Relaxed structures: Zn3InPAs2

In Zn3InPAs2, every In atom was replaced by Al, Ga or Tl. Each began in the structure of Zn3InPAs2, and the atoms and the lattice relaxed within its symmetry.

Zn3InPAs2 (P-6m2), unstable to distortion according to a learned potential, relaxed in r2SCAN (VASP):
{"group": "P-6m2", "cell": {"a": 3.959, "c": 10.71}, "sites": [["As", "2h", "1/3", "2/3", 0.1754], ["In", "1a", 0, 0, 0], ["P", "1f", "2/3", "1/3", 0.5], ["Zn", "1d", "1/3", "2/3", 0.5], ["Zn", "2i", "2/3", "1/3", 0.2761]]}

Zn3InPAs2 (P-6m2), unstable to distortion according to a learned potential, relaxed in PBEsol (VASP):
{"group": "P-6m2", "cell": {"a": 3.926, "c": 10.736}, "sites": [["As", "2h", "1/3", "2/3", 0.1772], ["In", "1a", 0, 0, 0], ["P", "1f", "2/3", "1/3", 0.5], ["Zn", "1d", "1/3", "2/3", 0.5], ["Zn", "2i", "2/3", "1/3", 0.2785]]}

Zn3AlPAs2 (P-6m2), unstable to distortion according to a learned potential, relaxed in PBEsol (VASP):
{"group": "P-6m2", "cell": {"a": 3.884, "c": 10.359}, "sites": [["Al", "1a", 0, 0, 0], ["As", "2h", "1/3", "2/3", 0.1566], ["P", "1f", "2/3", "1/3", 0.5], ["Zn", "1d", "1/3", "2/3", 0.5], ["Zn", "2i", "2/3", "1/3", 0.271]]}

Zn3GaPAs2 (P-6m2), unstable to distortion according to a learned potential, relaxed in PBEsol (VASP):
{"group": "P-6m2", "cell": {"a": 3.928, "c": 10.242}, "sites": [["As", "2h", "1/3", "2/3", 0.1654], ["Ga", "1a", 0, 0, 0], ["P", "1f", "2/3", "1/3", 0.5], ["Zn", "1d", "1/3", "2/3", 0.5], ["Zn", "2i", "2/3", "1/3", 0.268]]}

Zn3TlPAs2 (P-6m2), unstable to distortion according to a learned potential, relaxed in PBEsol (VASP):
{"group": "P-6m2", "cell": {"a": 3.927, "c": 11.086}, "sites": [["As", "2h", "1/3", "2/3", 0.1922], ["P", "1f", "2/3", "1/3", 0.5], ["Tl", "1a", 0, 0, 0], ["Zn", "1d", "1/3", "2/3", 0.5], ["Zn", "2i", "2/3", "1/3", 0.2847]]}

Zn3GaPAs2 (P-6m2), held on the lattice of Zn3InPAs2, relaxed in r2SCAN (VASP):
{"group": "P-6m2", "cell": {"a": 3.959, "c": 10.709}, "sites": [["As", "2h", "1/3", "2/3", 0.169], ["Ga", "1a", 0, 0, 0], ["P", "1f", "2/3", "1/3", 0.5], ["Zn", "1d", "1/3", "2/3", 0.5], ["Zn", "2i", "2/3", "1/3", 0.2737]]}

Zn3GaPAs2 (P-6m2), held on the lattice of Zn3InPAs2, relaxed in PBEsol (VASP):
{"group": "P-6m2", "cell": {"a": 3.925, "c": 10.736}, "sites": [["As", "2h", "1/3", "2/3", 0.1675], ["Ga", "1a", 0, 0, 0], ["P", "1f", "2/3", "1/3", 0.5], ["Zn", "1d", "1/3", "2/3", 0.5], ["Zn", "2i", "2/3", "1/3", 0.2749]]}
